Relaxed structures from a DFT study of one HF molecule in amorphous SiO2

They can include metastable forms, forms that only their symmetry keeps from distorting, and reference structures, such as a clean host or a free molecule. Many lattices were held, and may come from another functional. Learned potentials proposed many of the starting structures, and made any amorphous part.

A cell of the film with one added HF (1 F, 1 H, 72 O and 36 Si atoms), relaxed in r2SCAN+rVV10:
110
Lattice="11.3752 -0.1831 0.0838 -0.1831 11.777 0.3769 0.0838 0.3769 11.9592" pbc="T T T"
O 2.447 0.206 0.318
Si 6.564 1.878 0.262
Si 2.964 10.532 0.524
Si 1.822 1.646 0.713
O 10.909 10.872 0.662
O 5.262 1.688 1.209
O 7.743 2.447 1.189
Si 3.938 5.623 1.321
O 0.389 1.698 1.452
O 4.613 4.202 1.68
Si 9.67 5.652 1.744
O 2.81 2.34 1.783
O 4.979 6.721 1.862
O 3.483 10.009 1.947
O 2.492 5.798 2.004
O 9.154 9.659 1.97
Si 4.345 2.674 2.115
O 11.24 5.453 2.081
Si 10.619 10.305 2.159
O 6.888 8.413 2.349
O 8.816 4.454 2.41
O 9.172 7.034 2.368
Si 8.323 2.933 2.604
O 0.301 9.363 2.559
Si 8.464 8.416 2.693
Si 10.973 1.257 2.912
O 9.536 1.942 2.922
Si 1.177 5.815 2.927
Si 5.705 7.531 3.017
O 10.618 11.425 3.336
Si 3.737 9.775 3.502
O 4.662 2.516 3.699
O 7.249 2.813 3.813
O 1.11 7.197 3.77
O 4.643 8.467 3.772
Si 0.926 8.793 3.948
O 1.286 4.573 3.965
O 0.392 2.062 4.095
O 6.36 6.562 4.14
O 4.557 11.033 4.098
O 2.331 9.536 4.249
O 8.727 8.646 4.264
Si 5.945 2.379 4.686
Si 0.402 3.521 4.808
O 10.269 3.937 5.023
O 7.066 10.511 5.03
O -0.019 9.128 5.197
O 6.003 0.878 5.282
O 8.639 6.022 5.316
Si 5.589 11.101 5.343
Si 7.141 6.601 5.546
Si 8.047 9.348 5.526
O 5.849 3.29 6.018
Si 9.441 4.832 6.078
O 7.184 8.112 6.188
O 0.993 3.331 6.294
O 9.196 9.833 6.531
O 5.024 10.144 6.521
O 6.4 5.727 6.672
Si 10.752 9.384 6.704
O 8.319 3.914 6.801
Si 6.729 4.176 7.041
O 10.465 5.49 7.131
O 0.122 10.842 7.249
O 2.723 11.072 7.152
O 3.009 8.466 7.433
Si 3.777 9.906 7.516
Si 0.66 2.566 7.66
O 10.839 8.108 7.681
H 6.714 8.17 7.671
O 1.565 1.245 7.789
O 10.465 1.889 7.861
Si 1.41 11.425 8.029
O 1.337 6.494 8.057
Si 11.103 6.582 8.137
O 6.43 3.953 8.598
Si 2.536 7.436 8.613
F 6.488 8.197 8.603
O 0.933 3.548 8.918
O 4.267 10.058 9.024
O 3.856 6.679 9.156
Si 9.962 1.246 9.265
O 8.38 0.927 9.358
O 1.59 10.737 9.479
O 10.353 6.458 9.562
O 1.845 8.175 9.888
O 10.577 11.641 9.945
Si 6.863 4.508 10.064
O 8.481 4.707 10.175
O 6.486 10.67 10.176
Si 0.384 3.375 10.44
O 6.122 5.918 10.358
Si 5.066 9.949 10.4
O 10.47 2.195 10.483
Si 4.787 6.83 10.487
Si 1.268 9.531 10.506
Si 9.822 5.464 10.715
Si 7.532 11.677 10.837
O 5.109 8.389 10.859
O 11.036 9.29 10.881
O 6.364 3.355 11.078
O 11.113 4.547 11.084
Si 10.302 10.696 11.24
O 1.642 2.874 11.321
O 8.702 10.707 11.411
O 4.311 10.897 11.486
O 7.052 0.818 11.611
O 3.892 6.21 11.696
O 1.989 9.83 11.915
O 9.471 6.174 12.117

A cell of the film with one added HF (1 F, 1 H, 72 O and 36 Si atoms), relaxed in r2SCAN+rVV10:
110
Lattice="11.3752 -0.1831 0.0838 -0.1831 11.777 0.3769 0.0838 0.3769 11.9592" pbc="T T T"
O 2.448 0.195 0.257
Si 6.563 1.864 0.264
Si 2.962 10.517 0.485
Si 1.826 1.625 0.695
O 10.867 10.849 0.684
O 5.268 1.667 1.213
O 7.749 2.437 1.18
Si 3.951 5.62 1.326
O 0.391 1.673 1.43
O 4.577 4.169 1.639
Si 9.657 5.682 1.746
O 2.81 2.279 1.793
O 5.015 6.662 1.925
O 3.497 10.01 1.904
O 2.488 5.81 1.971
O 9.077 9.69 2.033
Si 4.339 2.648 2.11
O 11.23 5.521 2.096
Si 10.562 10.305 2.186
O 8.822 4.461 2.394
O 9.117 7.053 2.352
O 6.84 8.411 2.489
Si 8.332 2.938 2.59
O 0.227 9.342 2.572
Si 8.428 8.424 2.768
Si 10.985 1.265 2.902
O 9.551 1.957 2.907
Si 1.187 5.857 2.921
Si 5.655 7.503 3.116
O 10.616 11.435 3.352
Si 3.721 9.793 3.467
O 4.669 2.523 3.694
O 7.259 2.816 3.799
O 1.17 7.24 3.768
O 4.523 8.429 3.774
Si 0.92 8.829 3.95
O 1.285 4.611 3.957
O 4.613 11.019 4.024
O 0.406 2.095 4.071
O 2.293 9.65 4.2
O 6.252 6.563 4.29
O 8.751 8.61 4.331
Si 5.96 2.365 4.669
Si 0.404 3.549 4.794
O 10.269 3.962 5.009
O 7.087 10.477 5.048
O 6.019 0.859 5.243
O 0.003 9.138 5.225
O 8.57 5.997 5.343
Si 5.609 11.079 5.301
Si 8.045 9.309 5.594
Si 7.097 6.619 5.668
O 5.874 3.268 6.013
Si 9.429 4.835 6.074
O 0.99 3.351 6.283
O 7.191 8.111 6.29
O 4.98 10.124 6.444
O 9.208 9.847 6.563
Si 10.761 9.402 6.723
O 8.346 3.881 6.821
O 6.411 5.693 6.802
Si 6.757 4.129 7.049
O 10.451 5.51 7.119
O 2.722 11.087 7.149
O 0.128 10.86 7.273
O 2.967 8.467 7.394
Si 3.761 9.898 7.462
Si 0.673 2.585 7.654
O 10.857 8.123 7.698
O 1.58 1.267 7.788
O 10.48 1.903 7.862
Si 1.422 11.447 8.038
O 1.326 6.481 8.056
Si 11.095 6.589 8.132
O 6.455 3.801 8.613
Si 2.517 7.444 8.588
H 5.702 2.246 8.878
O 0.947 3.568 8.913
F 5.352 1.376 9.014
O 4.314 9.985 8.954
O 3.844 6.692 9.132
O 8.393 0.951 9.349
Si 9.978 1.264 9.268
O 1.613 10.754 9.487
O 10.338 6.462 9.554
O 1.838 8.185 9.867
O 10.591 11.664 9.964
Si 6.883 4.477 10.058
O 6.513 10.651 10.129
O 8.492 4.696 10.168
O 6.122 5.894 10.232
Si 5.089 9.945 10.343
Si 0.402 3.393 10.437
Si 4.8 6.818 10.445
O 10.48 2.222 10.481
Si 1.258 9.539 10.492
Si 9.831 5.468 10.715
O 5.226 8.364 10.738
Si 7.524 11.69 10.803
O 11.025 9.302 10.858
O 6.357 3.371 11.101
O 11.132 4.567 11.083
Si 10.29 10.702 11.241
O 1.656 2.892 11.323
O 8.69 10.717 11.393
O 4.302 10.839 11.436
O 7.045 0.814 11.59
O 3.952 6.245 11.697
O 1.97 9.813 11.911
O 9.468 6.18 12.112

A cell of the film with one added HF (1 F, 1 H, 72 O and 36 Si atoms), relaxed in r2SCAN+rVV10:
110
Lattice="11.3752 -0.1831 0.0838 -0.1831 11.777 0.3769 0.0838 0.3769 11.9592" pbc="T T T"
O 2.456 0.184 0.241
Si 6.586 1.897 0.27
Si 2.961 10.502 0.476
Si 1.857 1.622 0.681
O 10.81 10.822 0.714
O 7.778 2.549 1.127
O 5.299 1.688 1.224
Si 3.944 5.631 1.323
O 0.42 1.657 1.407
O 4.561 4.185 1.668
Si 9.648 5.73 1.738
O 2.834 2.266 1.787
O 5.008 6.681 1.916
O 3.512 9.989 1.885
O 2.474 5.838 1.953
Si 4.358 2.652 2.119
O 11.211 5.54 2.12
O 8.957 9.825 2.163
Si 10.505 10.354 2.235
F 7.434 0.031 2.328
O 9.149 7.161 2.257
O 8.764 4.563 2.42
O 6.813 8.428 2.54
H 7.818 11.082 2.467
Si 8.336 3.007 2.562
O 0.112 9.351 2.62
O 9.619 2.101 2.842
Si 8.4 8.442 2.811
Si 11.004 1.329 2.882
Si 1.184 5.879 2.92
Si 5.62 7.501 3.134
O 10.576 11.506 3.368
Si 3.699 9.788 3.456
O 4.687 2.511 3.701
O 7.279 2.822 3.775
O 1.163 7.266 3.76
O 4.466 8.407 3.786
O 1.306 4.642 3.966
Si 0.884 8.844 3.962
O 4.606 10.996 4.015
O 0.445 2.124 4.053
O 2.25 9.691 4.155
O 6.222 6.555 4.294
O 8.759 8.548 4.371
Si 5.996 2.338 4.651
Si 0.429 3.569 4.794
O 10.291 3.967 5.005
O 7.086 10.395 5.074
O 6.066 0.824 5.205
O 8.547 5.96 5.311
O 0.006 9.136 5.266
Si 5.624 11.05 5.273
Si 8.042 9.244 5.64
Si 7.076 6.569 5.667
O 5.914 3.207 6.014
Si 9.43 4.829 6.062
O 1.01 3.347 6.283
O 7.188 8.047 6.325
O 4.966 10.12 6.427
O 9.197 9.797 6.609
O 8.371 3.865 6.82
O 6.39 5.634 6.779
Si 10.761 9.395 6.764
Si 6.772 4.08 7.061
O 10.451 5.545 7.083
O 2.704 11.069 7.147
O 0.105 10.878 7.293
O 2.962 8.452 7.392
Si 3.753 9.883 7.446
Si 0.692 2.583 7.654
O 1.602 1.264 7.804
O 10.895 8.132 7.752
O 10.506 1.883 7.86
Si 1.416 11.442 8.046
O 1.333 6.46 8.064
Si 11.103 6.577 8.136
O 6.488 3.803 8.614
Si 2.521 7.43 8.592
O 0.954 3.571 8.91
O 4.318 9.987 8.935
O 3.856 6.694 9.133
O 8.417 0.932 9.332
Si 9.999 1.254 9.267
O 10.335 6.42 9.546
O 1.608 10.742 9.492
O 1.839 8.175 9.87
Si 6.877 4.456 10.049
O 10.593 11.646 9.987
O 6.488 10.705 10.108
O 8.492 4.659 10.201
O 6.143 5.896 10.23
Si 5.089 9.939 10.326
Si 0.42 3.389 10.437
Si 4.822 6.812 10.439
O 10.506 2.207 10.479
Si 1.251 9.524 10.496
Si 9.829 5.439 10.72
O 5.249 8.366 10.722
Si 7.534 11.701 10.799
O 11.018 9.286 10.871
O 6.314 3.38 11.105
O 11.141 4.552 11.097
O 1.687 2.888 11.309
Si 10.275 10.68 11.251
O 8.669 10.695 11.402
O 4.288 10.834 11.41
O 7.058 0.858 11.553
O 3.965 6.251 11.693
O 1.957 9.804 11.917
O 9.484 6.185 12.102

A cell of the film with one added HF (1 F, 1 H, 72 O and 36 Si atoms), relaxed in r2SCAN+rVV10:
110
Lattice="11.3752 -0.1831 0.0838 -0.1831 11.777 0.3769 0.0838 0.3769 11.9592" pbc="T T T"
O 2.417 0.216 0.348
Si 6.5 1.884 0.29
Si 2.911 10.529 0.572
Si 1.762 1.643 0.739
O 10.866 10.923 0.689
O 5.202 1.7 1.242
O 7.707 2.383 1.222
Si 3.899 5.628 1.369
O 0.333 1.702 1.491
O 4.591 4.216 1.727
O 2.747 2.414 1.758
Si 9.64 5.617 1.785
O 4.907 6.733 1.938
O 9.197 9.566 1.941
O 2.434 5.784 2.013
O 3.446 10.003 1.983
Si 4.28 2.688 2.14
O 11.194 5.271 2.089
Si 10.592 10.334 2.185
O 6.968 8.238 2.294
O 8.665 4.489 2.408
O 9.321 7.004 2.501
Si 8.229 2.955 2.63
O 0.358 9.495 2.613
Si 8.513 8.358 2.728
Si 10.881 1.28 2.927
Si 1.112 5.777 2.928
O 9.505 2.064 2.993
Si 5.742 7.499 3.051
O 10.419 11.467 3.339
F 2.084 0.242 3.504
Si 3.753 9.768 3.531
O 4.559 2.514 3.732
O 0.952 7.184 3.709
O 7.145 2.81 3.821
O 4.791 8.559 3.774
H 1.736 0.984 3.982
O 1.27 4.57 4.009
Si 0.924 8.787 3.963
O 0.35 2.061 4.125
O 4.525 11.061 4.118
O 6.328 6.536 4.215
O 8.68 8.701 4.283
O 2.405 9.332 4.296
Si 5.85 2.388 4.716
Si 0.353 3.543 4.842
O 10.232 3.975 5.045
O 7.034 10.559 5.092
O -0.006 9.155 5.217
O 5.92 0.899 5.335
O 8.598 6.062 5.407
Si 5.542 11.117 5.373
Si 7.09 6.644 5.641
Si 7.988 9.359 5.569
O 5.764 3.322 6.035
Si 9.383 4.839 6.119
O 7.129 8.15 6.233
O 0.948 3.321 6.319
O 9.172 9.85 6.539
O 4.949 10.148 6.527
Si 10.715 9.38 6.712
O 8.257 3.885 6.785
O 6.365 5.736 6.759
Si 6.676 4.171 7.063
O 10.404 5.439 7.213
O 2.667 11.091 7.198
O 0.078 10.82 7.307
O 2.925 8.477 7.461
Si 3.712 9.908 7.522
Si 0.598 2.57 7.691
O 10.774 8.082 7.664
O 1.5 1.249 7.823
O 10.402 1.898 7.873
O 1.273 6.492 8.103
Si 1.354 11.428 8.08
Si 11.037 6.575 8.171
O 6.413 3.903 8.626
Si 2.462 7.451 8.646
O 0.863 3.556 8.944
O 4.243 10.025 9.024
O 3.787 6.694 9.185
Si 9.891 1.262 9.278
O 8.31 0.933 9.358
O 1.552 10.758 9.537
O 10.296 6.495 9.607
O 1.779 8.193 9.925
O 10.52 11.669 9.975
Si 6.825 4.504 10.078
O 8.436 4.73 10.212
O 6.441 10.66 10.185
O 6.075 5.926 10.305
Si 5.015 9.95 10.416
O 10.37 2.229 10.493
Si 0.306 3.382 10.465
Si 4.737 6.818 10.502
Si 1.207 9.549 10.553
Si 9.773 5.492 10.757
O 5.136 8.373 10.805
Si 7.468 11.693 10.846
O 10.974 9.323 10.92
O 6.316 3.396 11.135
O 11.06 4.565 11.113
O 1.552 2.844 11.335
Si 10.248 10.735 11.28
O 8.645 10.756 11.45
O 4.248 10.864 11.51
O 6.949 0.832 11.596
O 3.879 6.221 11.737
O 1.926 9.832 11.966
O 9.429 6.203 12.164

A cell of the film with one added HF (1 F, 1 H, 72 O and 36 Si atoms), relaxed in r2SCAN+rVV10:
110
Lattice="11.3752 -0.1831 0.0838 -0.1831 11.777 0.3769 0.0838 0.3769 11.9592" pbc="T T T"
O 2.486 0.172 0.236
Si 6.601 1.854 0.259
Si 2.982 10.486 0.469
Si 1.871 1.6 0.688
O 10.882 10.82 0.682
O 7.806 2.419 1.149
O 5.317 1.667 1.223
Si 3.962 5.621 1.301
O 0.439 1.631 1.418
O 4.584 4.169 1.615
Si 9.68 5.695 1.739
O 2.854 2.252 1.785
O 5.031 6.667 1.887
O 3.519 9.967 1.882
O 2.501 5.819 1.952
O 9.074 9.71 2.034
Si 4.375 2.65 2.107
O 11.243 5.506 2.126
Si 10.564 10.308 2.195
O 9.145 7.074 2.33
O 8.803 4.489 2.358
O 6.852 8.409 2.488
Si 8.368 2.949 2.56
O 0.225 9.343 2.583
Si 8.441 8.432 2.763
Si 11.022 1.269 2.896
O 9.629 2.025 2.852
Si 1.215 5.858 2.924
Si 5.667 7.487 3.095
Si 3.741 9.769 3.449
O 10.616 11.445 3.352
O 4.705 2.545 3.69
O 7.291 2.796 3.758
O 1.194 7.243 3.767
O 4.529 8.399 3.765
O 0.469 2.103 4.046
O 1.348 4.616 3.966
Si 0.934 8.829 3.952
O 4.645 10.994 3.984
O 2.311 9.652 4.184
O 6.265 6.528 4.25
O 8.782 8.614 4.322
Si 6.007 2.356 4.651
Si 0.441 3.552 4.772
O 10.316 3.99 4.966
O 7.109 10.466 5.037
O 6.017 0.846 5.215
O 0.028 9.134 5.235
O 8.592 6.003 5.297
Si 5.631 11.068 5.27
Si 7.108 6.597 5.629
Si 8.058 9.293 5.586
F 9.226 1.099 5.653
O 5.946 3.245 6.002
Si 9.466 4.856 6.029
O 7.178 8.093 6.244
O 0.985 3.328 6.279
O 4.984 10.12 6.411
H 9.603 1.388 6.473
O 9.209 9.78 6.594
Si 10.774 9.391 6.731
O 8.411 3.891 6.795
O 6.442 5.67 6.765
Si 6.814 4.113 7.045
O 10.492 5.547 7.062
O 2.72 11.064 7.131
O 0.113 10.879 7.264
O 2.995 8.446 7.379
Si 3.773 9.882 7.433
Si 0.7 2.57 7.654
O 10.934 8.133 7.727
O 1.596 1.247 7.8
O 10.493 1.865 7.872
O 1.367 6.45 8.043
Si 1.425 11.424 8.025
Si 11.139 6.58 8.116
O 6.538 3.824 8.598
Si 2.556 7.417 8.572
O 0.954 3.55 8.911
O 4.337 9.995 8.923
O 3.889 6.672 9.107
Si 10.007 1.237 9.307
O 8.425 0.928 9.37
O 10.375 6.42 9.53
O 1.622 10.719 9.466
O 1.878 8.157 9.854
Si 6.917 4.449 10.048
O 10.617 11.636 9.982
O 6.512 10.68 10.1
O 8.528 4.673 10.21
O 6.157 5.871 10.252
Si 5.106 9.926 10.315
Si 0.439 3.383 10.449
Si 4.837 6.795 10.428
O 10.52 2.206 10.494
Si 1.279 9.503 10.476
Si 9.869 5.456 10.717
O 5.263 8.351 10.7
O 11.047 9.262 10.85
Si 7.553 11.66 10.817
O 6.38 3.339 11.087
O 11.171 4.554 11.094
Si 10.312 10.656 11.247
O 1.701 2.872 11.315
O 8.705 10.661 11.379
O 4.314 10.818 11.407
O 7.06 0.787 11.591
O 3.959 6.249 11.673
O 1.986 9.789 11.894
O 9.536 6.209 12.099

A cell of the film with one added HF (1 F, 1 H, 72 O and 36 Si atoms), relaxed in r2SCAN+rVV10:
110
Lattice="11.7281 0.0129 -0.0083 0.0129 11.4017 0.174 -0.0083 0.174 11.5722" pbc="T T T"
Si 3.385 1.826 0.227
Si 11.46 8.778 0.23
Si 2.34 10.306 0.243
O 2.451 0.519 0.27
O 3.634 5.273 0.409
Si 5.239 5.379 0.508
O 0.79 9.935 0.551
O 8.784 6.445 0.835
O 7.838 11.148 0.943
O 11.36 3.299 1.019
O 3.225 9.473 1.337
O 10.876 8.003 1.546
O 5.86 9.425 1.55
O 3.838 2.447 1.664
Si 9.37 7.489 1.929
Si 7.341 9.967 1.935
O 8.373 8.746 2.046
O 5.482 5.635 2.091
Si 4.473 9.841 2.292
Si 0.074 3.683 2.525
O 4.396 11.426 2.475
Si 4.507 1.516 2.813
O 1.607 3.264 2.767
O 11.657 5.282 2.892
O 6.088 1.776 3.063
O 8.713 1.374 3.319
O 9.475 6.675 3.329
O 7.18 10.672 3.388
O 10.82 2.867 3.473
Si 4.925 5.554 3.622
Si 7.247 0.804 3.684
O 3.839 4.372 3.782
O 4.442 9.293 3.799
Si 2.707 3.237 3.96
Si 10.809 6.062 4.032
O 3.553 1.841 4.084
Si 9.429 2.557 4.169
O 8.33 3.756 4.2
O 4.17 6.837 4.236
O 6.265 5.399 4.506
O 11.497 7.321 4.805
Si 4.108 8.262 4.982
O 10.496 4.992 5.226
O 7.064 0.812 5.284
O 1.826 3.37 5.307
Si 7.306 4.454 5.253
O 2.628 8.611 5.549
O 9.771 2.091 5.677
O 6.426 3.309 5.983
O 9.606 8.841 5.993
Si 10.925 7.916 6.214
O 5.113 8.362 6.258
O 8.169 5.279 6.357
Si 6.676 1.803 6.494
Si 9.762 5.289 6.658
Si 2.083 3.698 6.853
O 2.282 5.306 6.934
Si 9.376 1.305 7.025
O 0.409 8.675 6.953
Si 2.018 8.813 7.035
O 9.37 11.143 6.952
O 5.342 1.231 7.148
O 10.334 6.712 7.136
O 7.2 9.579 7.153
Si 8.816 9.654 7.152
O 3.398 2.971 7.386
O 7.925 1.81 7.534
Si 5.805 8.876 7.632
O 2.413 10.225 7.707
O 0.851 3.245 7.788
O 10.099 4.192 7.785
O 2.706 7.67 7.992
O 10.526 1.642 8.129
Si 4.378 2 8.187
Si 2.245 6.161 8.298
Si 11.127 3.137 8.435
O 4.873 9.908 8.484
O 6.134 7.633 8.644
O 9.307 9.124 8.607
O 0.715 6.225 8.823
H 11.365 0.41 8.855
O 3.556 0.798 8.889
Si 3.446 10.584 8.912
O 5.32 2.935 9.136
O 3.087 5.376 9.441
F 0.175 11.147 9.492
O 11.188 3.27 10.03
O 7.889 6.125 9.979
O 8.506 11.206 10.045
Si 6.81 7.345 10.093
Si 8.87 9.616 10.081
O 2.892 10.065 10.346
O 10.43 6.16 10.429
Si 0.262 6.418 10.357
O 7.587 8.718 10.556
O 7.316 2.028 10.706
Si 5.88 2.743 10.653
O 2.674 3.196 10.949
Si 2.62 4.817 10.907
O 0.546 7.917 10.863
Si 8.33 0.845 11.116
Si 9.024 5.748 11.068
O 10.097 9.459 11.095
O 4.848 1.627 11.228
O 1.141 5.376 11.236
O 5.754 6.83 11.216
Si 10.333 3.106 11.401
O 9.097 4.17 11.405
O 9.718 1.607 11.498
O 5.873 4.162 11.468

A cell of the film with one added HF (1 F, 1 H, 72 O and 36 Si atoms), relaxed in r2SCAN+rVV10:
110
Lattice="11.7281 0.0129 -0.0083 0.0129 11.4017 0.174 -0.0083 0.174 11.5722" pbc="T T T"
Si 3.393 1.839 0.23
Si 11.454 8.794 0.233
O 2.459 0.532 0.279
Si 2.349 10.318 0.258
O 3.637 5.284 0.407
Si 5.243 5.384 0.508
O 0.788 9.962 0.504
O 8.781 6.422 0.839
O 7.817 11.152 0.933
O 11.36 3.282 1.022
O 3.212 9.484 1.361
O 10.853 8.008 1.526
O 5.845 9.438 1.552
O 3.852 2.464 1.664
Si 9.357 7.482 1.924
Si 7.338 9.96 1.922
O 8.326 8.708 2.02
O 5.486 5.636 2.093
O 4.385 0.04 2.307
Si 4.469 9.855 2.307
Si 0.076 3.671 2.523
F 10.346 10.866 2.568
H 9.816 0.206 2.685
Si 4.521 1.533 2.811
O 1.609 3.253 2.769
O 11.653 5.269 2.889
O 6.111 1.78 3.042
O 8.739 1.355 3.331
O 9.477 6.674 3.327
O 7.202 10.669 3.38
O 10.82 2.852 3.472
Si 4.923 5.563 3.622
Si 7.244 0.796 3.682
O 3.827 4.392 3.782
O 4.447 9.316 3.816
Si 2.709 3.243 3.964
Si 10.808 6.055 4.028
O 3.579 1.861 4.088
Si 9.437 2.573 4.192
O 8.31 3.74 4.187
O 4.173 6.854 4.227
O 6.259 5.397 4.514
O 11.505 7.306 4.803
Si 4.109 8.272 4.987
O 10.488 4.978 5.217
O 7.055 0.814 5.274
O 1.825 3.366 5.308
Si 7.301 4.449 5.257
O 2.632 8.63 5.557
O 9.758 2.103 5.693
O 6.423 3.302 5.984
O 9.6 8.827 5.98
Si 10.921 7.909 6.204
O 5.112 8.35 6.263
O 8.176 5.26 6.357
Si 6.676 1.796 6.497
Si 9.771 5.274 6.662
Si 2.075 3.692 6.857
O 2.263 5.303 6.937
O 0.402 8.672 6.95
O 9.353 11.145 6.902
Si 9.384 1.297 7.045
Si 2.01 8.812 7.04
O 5.336 1.226 7.142
O 10.336 6.704 7.127
O 7.195 9.577 7.141
Si 8.813 9.658 7.128
O 3.404 2.98 7.38
O 7.917 1.789 7.538
Si 5.808 8.872 7.631
O 2.38 10.221 7.744
O 0.856 3.223 7.794
O 10.122 4.191 7.792
O 2.704 7.668 7.988
O 10.511 1.63 8.142
Si 4.378 2.005 8.18
Si 2.236 6.161 8.299
Si 11.125 3.098 8.438
O 4.869 9.907 8.473
O 9.307 9.141 8.587
O 6.14 7.638 8.65
O 0.712 6.24 8.833
O 3.553 0.803 8.883
Si 3.453 10.587 8.915
O 5.322 2.937 9.13
O 3.084 5.38 9.441
O 11.2 3.264 10.033
O 7.89 6.113 9.978
O 8.478 11.205 10.036
Si 6.821 7.341 10.094
Si 8.873 9.625 10.063
O 10.429 6.168 10.435
Si 0.26 6.424 10.368
O 2.901 10.083 10.357
Si 5.883 2.749 10.647
O 7.612 8.706 10.555
O 7.317 2.036 10.701
Si 2.62 4.826 10.908
O 0.548 7.921 10.88
O 2.678 3.204 10.953
O 10.133 9.503 11.042
Si 8.323 0.844 11.107
Si 9.026 5.737 11.068
O 4.851 1.633 11.224
O 1.141 5.379 11.243
O 5.763 6.837 11.22
Si 10.339 3.094 11.395
O 9.103 4.159 11.399
O 9.711 1.6 11.501
O 5.872 4.168 11.463

A cell of the film with one added HF (1 F, 1 H, 72 O and 36 Si atoms), relaxed in r2SCAN+rVV10:
110
Lattice="11.7281 0.0129 -0.0083 0.0129 11.4017 0.174 -0.0083 0.174 11.5722" pbc="T T T"
Si 3.391 1.834 0.24
Si 11.459 8.784 0.228
O 2.456 0.525 0.29
Si 2.349 10.314 0.265
O 3.623 5.288 0.388
Si 5.227 5.385 0.499
O 0.782 9.961 0.516
O 8.778 6.446 0.829
O 7.834 11.144 0.931
O 11.352 3.283 1.038
O 3.213 9.474 1.362
O 10.863 8.019 1.538
O 5.852 9.426 1.543
O 3.859 2.46 1.669
Si 9.364 7.485 1.929
Si 7.337 9.966 1.924
O 8.363 8.738 2.029
O 5.464 5.648 2.079
Si 4.476 9.849 2.302
Si 0.077 3.664 2.541
O 4.402 11.435 2.469
Si 4.528 1.524 2.815
O 1.618 3.256 2.761
O 11.654 5.265 2.902
O 6.111 1.77 3.053
O 9.484 6.676 3.328
O 8.725 1.362 3.356
O 7.188 10.663 3.378
O 10.839 2.844 3.502
Si 4.93 5.557 3.622
Si 7.255 0.789 3.691
O 3.833 4.386 3.785
O 4.451 9.31 3.809
Si 2.714 3.236 3.961
Si 10.81 6.05 4.04
O 3.576 1.848 4.085
Si 9.434 2.564 4.189
O 8.351 3.776 4.173
O 4.192 6.85 4.24
O 6.288 5.394 4.47
O 11.505 7.31 4.808
Si 4.121 8.269 4.987
Si 7.311 4.446 5.237
O 10.498 4.987 5.24
O 7.026 0.76 5.283
O 1.818 3.343 5.298
O 2.643 8.621 5.557
O 9.733 2.135 5.714
O 6.442 3.273 5.926
O 9.623 8.844 5.983
Si 10.931 7.905 6.215
O 5.129 8.399 6.261
O 8.165 5.261 6.359
Si 6.654 1.779 6.476
Si 9.759 5.279 6.672
Si 2.041 3.679 6.848
O 2.19 5.29 6.916
O 9.366 11.161 6.898
O 0.419 8.658 6.96
Si 2.029 8.793 7.044
O 5.3 1.239 7.119
Si 9.356 1.314 7.053
O 10.318 6.714 7.136
Si 8.843 9.675 7.134
O 7.224 9.582 7.178
F 5.08 5.568 7.282
O 3.36 2.976 7.401
O 7.877 1.768 7.541
Si 5.82 8.905 7.629
O 2.409 10.201 7.746
O 0.816 3.198 7.773
O 10.1 4.21 7.82
H 5.542 6.227 7.784
O 2.729 7.644 7.981
O 10.461 1.643 8.174
Si 4.36 2.013 8.177
Si 2.24 6.138 8.279
Si 11.1 3.104 8.448
O 4.892 9.904 8.515
O 6.138 7.605 8.618
O 9.346 9.158 8.591
O 0.717 6.252 8.827
O 3.555 0.798 8.89
Si 3.461 10.586 8.927
O 5.316 2.928 9.128
O 3.063 5.345 9.429
O 11.203 3.276 10.044
O 7.89 6.117 9.975
O 8.485 11.214 10.037
Si 6.823 7.341 10.095
Si 8.88 9.637 10.059
O 10.427 6.187 10.43
Si 0.263 6.425 10.357
O 2.894 10.079 10.362
O 7.598 8.721 10.514
Si 5.874 2.747 10.643
O 7.312 2.04 10.709
Si 2.604 4.812 10.902
O 0.556 7.921 10.876
O 2.662 3.193 10.967
Si 8.324 0.853 11.109
Si 9.031 5.745 11.067
O 10.123 9.495 11.06
O 4.846 1.631 11.225
O 1.128 5.375 11.24
O 5.75 6.839 11.201
Si 10.34 3.101 11.405
O 9.106 4.171 11.405
O 9.713 1.605 11.498
O 5.862 4.172 11.453
